Relaxed surfaces of SrY2O4 (Pnma)

Miller indices refer to the conventional cell with roughly a = 10.1 Å, b = 3.4 Å, c = 11.9 Å. A slab's termination, or an adsorbate's site, needn't be the most stable one. Unless it was free, the lattice is the bulk crystal's, which may come from another functional.

A (100) slab (16 O, 4 Sr and 8 Y atoms), relaxed in r2SCAN:
28
Lattice="3.4093 0 0 0 11.9203 0 0 0 25.4169" pbc="T T F"
Sr 2.557 1.918 7.983
O 0.852 3.658 8.18
O 0.852 0.228 8.791
Y 2.557 4.655 9.402
O 2.557 6.811 9.454
Y 2.557 10.656 9.51
O 0.852 9.487 10.089
O 2.557 2.521 10.403
Y 0.852 7.325 10.709
O 0.852 5.015 10.964
Y 0.852 1.343 11.112
O 2.557 11.663 11.398
O 2.557 8.065 12.273
Sr 2.557 4.14 12.701
Sr 0.852 10.1 12.716
O 0.852 2.104 13.144
O 0.852 5.703 14.019
Y 2.557 7.303 14.304
O 2.557 10.975 14.453
Y 2.557 1.365 14.708
O 0.852 8.481 15.014
O 2.557 3.527 15.328
Y 0.852 4.696 15.907
O 0.852 0.851 15.963
Y 0.852 10.615 16.015
O 2.557 6.188 16.626
O 2.557 9.618 17.237
Sr 0.852 7.878 17.434

A (100) slab with F added as an adsorbate (1 F, 32 O, 8 Sr and 16 Y atoms, net moment 1 μB), relaxed in r2SCAN with the first 34 atoms held:
57
Lattice="6.8185 0 0 0 11.9203 0 0 0 25.4169" pbc="T T F"
Sr 2.557 1.918 6.733
Sr 5.966 1.918 6.733
O 0.852 3.658 6.93
O 4.262 3.658 6.93
O 0.852 0.228 7.541
O 4.262 0.228 7.541
Y 2.557 4.655 8.152
Y 5.966 4.655 8.152
O 2.557 6.811 8.204
O 5.966 6.811 8.204
Y 2.557 10.656 8.26
Y 5.966 10.656 8.26
O 0.852 9.487 8.839
O 4.262 9.487 8.839
O 2.557 2.521 9.153
O 5.966 2.521 9.153
Y 0.852 7.325 9.459
Y 4.262 7.325 9.459
O 0.852 5.015 9.714
O 4.262 5.015 9.714
Y 0.852 1.343 9.862
Y 4.262 1.343 9.862
O 2.557 11.663 10.148
O 5.966 11.663 10.148
O 2.557 8.065 11.023
O 5.966 8.065 11.023
Sr 2.557 4.14 11.451
Sr 5.966 4.14 11.451
Sr 0.852 10.1 11.466
Sr 4.262 10.1 11.466
O 0.852 2.104 11.894
O 4.262 2.104 11.894
O 0.852 5.703 12.769
O 4.262 5.703 12.769
Y 2.549 7.281 13.072
Y 5.974 7.281 13.072
O 2.549 10.985 13.234
O 5.975 10.985 13.234
Y 2.557 1.401 13.461
Y 5.966 1.401 13.461
O 0.852 8.521 13.747
O 4.262 8.57 13.707
O 2.532 3.511 14.132
O 5.991 3.51 14.133
O 0.852 0.8 14.708
O 4.262 0.84 14.698
Y 4.262 4.722 14.654
Y 0.852 4.717 14.839
Y 0.852 10.527 14.807
Y 4.261 10.598 14.777
O 2.654 6.294 15.187
O 5.869 6.295 15.188
O 2.558 9.586 15.994
O 5.966 9.586 15.994
Sr 4.261 7.837 16.194
Sr 0.852 7.669 16.284
F 0.853 5.308 17.001

A (100) slab with F added as an adsorbate (1 F, 32 O, 8 Sr and 16 Y atoms, net moment 1 μB), relaxed in r2SCAN with the first 34 atoms held:
57
Lattice="6.8185 0 0 0 11.9203 0 0 0 25.4169" pbc="T T F"
Sr 2.557 1.918 6.733
Sr 5.966 1.918 6.733
O 0.852 3.658 6.93
O 4.262 3.658 6.93
O 0.852 0.228 7.541
O 4.262 0.228 7.541
Y 2.557 4.655 8.152
Y 5.966 4.655 8.152
O 2.557 6.811 8.204
O 5.966 6.811 8.204
Y 2.557 10.656 8.26
Y 5.966 10.656 8.26
O 0.852 9.487 8.839
O 4.262 9.487 8.839
O 2.557 2.521 9.153
O 5.966 2.521 9.153
Y 0.852 7.325 9.459
Y 4.262 7.325 9.459
O 0.852 5.015 9.714
O 4.262 5.015 9.714
Y 0.852 1.343 9.862
Y 4.262 1.343 9.862
O 2.557 11.663 10.148
O 5.966 11.663 10.148
O 2.557 8.065 11.023
O 5.966 8.065 11.023
Sr 2.557 4.14 11.451
Sr 5.966 4.14 11.451
Sr 0.852 10.1 11.466
Sr 4.262 10.1 11.466
O 0.852 2.104 11.894
O 4.262 2.104 11.894
O 0.852 5.703 12.769
O 4.262 5.703 12.769
Y 5.966 7.238 13.061
Y 2.557 7.273 13.066
O 2.557 10.994 13.207
O 5.966 11.02 13.222
Y 2.557 1.405 13.407
Y 5.966 1.435 13.457
O 0.828 8.548 13.731
O 4.285 8.547 13.731
O 2.558 3.563 13.825
O 5.969 3.528 14.18
O 0.86 0.866 14.688
O 4.254 0.866 14.687
Y 0.939 4.646 14.789
Y 4.181 4.645 14.788
Y 0.856 10.624 14.765
Y 4.258 10.624 14.765
O 2.555 6.413 15.18
O 5.966 6.213 15.371
O 5.966 9.65 15.972
O 2.556 9.656 15.973
Sr 0.853 7.858 16.16
Sr 4.259 7.858 16.158
F 2.567 4.143 16.396

A (100) slab with F added as an adsorbate (1 F, 32 O, 8 Sr and 16 Y atoms, net moment 1 μB), relaxed in r2SCAN with the first 34 atoms held:
57
Lattice="6.8185 0 0 0 11.9203 0 0 0 25.4169" pbc="T T F"
Sr 2.557 1.918 6.733
Sr 5.966 1.918 6.733
O 0.852 3.658 6.93
O 4.262 3.658 6.93
O 0.852 0.228 7.541
O 4.262 0.228 7.541
Y 2.557 4.655 8.152
Y 5.966 4.655 8.152
O 2.557 6.811 8.204
O 5.966 6.811 8.204
Y 2.557 10.656 8.26
Y 5.966 10.656 8.26
O 0.852 9.487 8.839
O 4.262 9.487 8.839
O 2.557 2.521 9.153
O 5.966 2.521 9.153
Y 0.852 7.325 9.459
Y 4.262 7.325 9.459
O 0.852 5.015 9.714
O 4.262 5.015 9.714
Y 0.852 1.343 9.862
Y 4.262 1.343 9.862
O 2.557 11.663 10.148
O 5.966 11.663 10.148
O 2.557 8.065 11.023
O 5.966 8.065 11.023
Sr 2.557 4.14 11.451
Sr 5.966 4.14 11.451
Sr 0.852 10.1 11.466
Sr 4.262 10.1 11.466
O 0.852 2.104 11.894
O 4.262 2.104 11.894
O 0.852 5.703 12.769
O 4.262 5.703 12.769
Y 2.556 7.306 13.098
Y 5.966 7.309 13.093
O 2.557 10.978 13.197
O 5.966 10.968 13.206
Y 2.556 1.381 13.452
Y 5.966 1.38 13.453
O 0.843 8.526 13.748
O 4.271 8.527 13.748
O 2.557 3.509 14.095
O 5.966 3.519 14.069
O 0.851 0.828 14.696
O 4.262 0.829 14.697
Y 0.853 4.715 14.665
Y 4.261 4.714 14.665
Y 0.862 10.584 14.749
Y 4.25 10.585 14.75
O 2.557 6.207 15.222
O 5.966 6.182 15.369
O 2.556 9.645 15.915
O 5.966 9.595 15.99
Sr 0.927 7.786 16.41
Sr 4.185 7.787 16.412
F 2.556 7.336 18.013

A (100) slab (32 O, 8 Sr and 16 Y atoms), relaxed in HSE06+D4 with the first 34 atoms held:
56
Lattice="6.8185 0 0 0 11.9203 0 0 0 25.4169" pbc="T T F"
Sr 2.557 1.918 6.733
Sr 5.966 1.918 6.733
O 0.852 3.658 6.93
O 4.262 3.658 6.93
O 0.852 0.228 7.541
O 4.262 0.228 7.541
Y 2.557 4.655 8.152
Y 5.966 4.655 8.152
O 2.557 6.811 8.204
O 5.966 6.811 8.204
Y 2.557 10.656 8.26
Y 5.966 10.656 8.26
O 0.852 9.487 8.839
O 4.262 9.487 8.839
O 2.557 2.521 9.153
O 5.966 2.521 9.153
Y 0.852 7.325 9.459
Y 4.262 7.325 9.459
O 0.852 5.015 9.714
O 4.262 5.015 9.714
Y 0.852 1.343 9.862
Y 4.262 1.343 9.862
O 2.557 11.663 10.148
O 5.966 11.663 10.148
O 2.557 8.065 11.023
O 5.966 8.065 11.023
Sr 2.557 4.14 11.451
Sr 5.966 4.14 11.451
Sr 0.852 10.1 11.466
Sr 4.262 10.1 11.466
O 0.852 2.104 11.894
O 4.262 2.104 11.894
O 0.852 5.703 12.769
O 4.262 5.703 12.769
Y 2.557 7.298 13.039
Y 5.966 7.298 13.039
O 2.557 10.978 13.182
O 5.966 10.978 13.182
Y 2.557 1.365 13.446
Y 5.966 1.365 13.446
O 0.852 8.474 13.733
O 4.262 8.474 13.733
O 2.557 3.528 14.062
O 5.966 3.528 14.062
Y 0.852 4.694 14.634
Y 4.262 4.694 14.634
O 0.852 0.836 14.678
O 4.262 0.836 14.678
Y 0.852 10.61 14.729
Y 4.262 10.61 14.729
O 2.557 6.182 15.347
O 5.966 6.182 15.347
O 2.557 9.611 15.941
O 5.966 9.611 15.941
Sr 0.852 7.88 16.137
Sr 4.262 7.88 16.137

A (100) slab with F added as an adsorbate (1 F, 32 O, 8 Sr and 16 Y atoms, net moment 1 μB), relaxed in HSE06+D4 with the first 34 atoms held:
57
Lattice="6.8185 0 0 0 11.9203 0 0 0 25.4169" pbc="T T F"
Sr 2.557 1.918 6.733
Sr 5.966 1.918 6.733
O 0.852 3.658 6.93
O 4.262 3.658 6.93
O 0.852 0.228 7.541
O 4.262 0.228 7.541
Y 2.557 4.655 8.152
Y 5.966 4.655 8.152
O 2.557 6.811 8.204
O 5.966 6.811 8.204
Y 2.557 10.656 8.26
Y 5.966 10.656 8.26
O 0.852 9.487 8.839
O 4.262 9.487 8.839
O 2.557 2.521 9.153
O 5.966 2.521 9.153
Y 0.852 7.325 9.459
Y 4.262 7.325 9.459
O 0.852 5.015 9.714
O 4.262 5.015 9.714
Y 0.852 1.343 9.862
Y 4.262 1.343 9.862
O 2.557 11.663 10.148
O 5.966 11.663 10.148
O 2.557 8.065 11.023
O 5.966 8.065 11.023
Sr 2.557 4.14 11.451
Sr 5.966 4.14 11.451
Sr 0.852 10.1 11.466
Sr 4.262 10.1 11.466
O 0.852 2.104 11.894
O 4.262 2.104 11.894
O 0.852 5.703 12.769
O 4.262 5.703 12.769
Y 2.557 7.301 13.085
Y 5.966 7.293 13.067
O 2.557 10.973 13.163
O 5.967 10.953 13.207
Y 2.557 1.404 13.44
Y 5.966 1.361 13.451
O 0.824 8.494 13.78
O 4.29 8.495 13.778
O 2.557 3.518 14.077
O 5.966 3.516 14.055
Y 0.848 4.699 14.636
Y 4.266 4.699 14.636
O 0.864 0.821 14.664
O 4.25 0.821 14.663
Y 0.928 10.6 14.677
Y 4.185 10.6 14.677
O 2.557 6.194 15.196
O 5.966 6.174 15.363
O 2.557 9.669 15.877
O 5.966 9.57 16.005
Sr 0.973 7.747 16.343
Sr 4.14 7.747 16.343
F 2.558 7.286 17.976
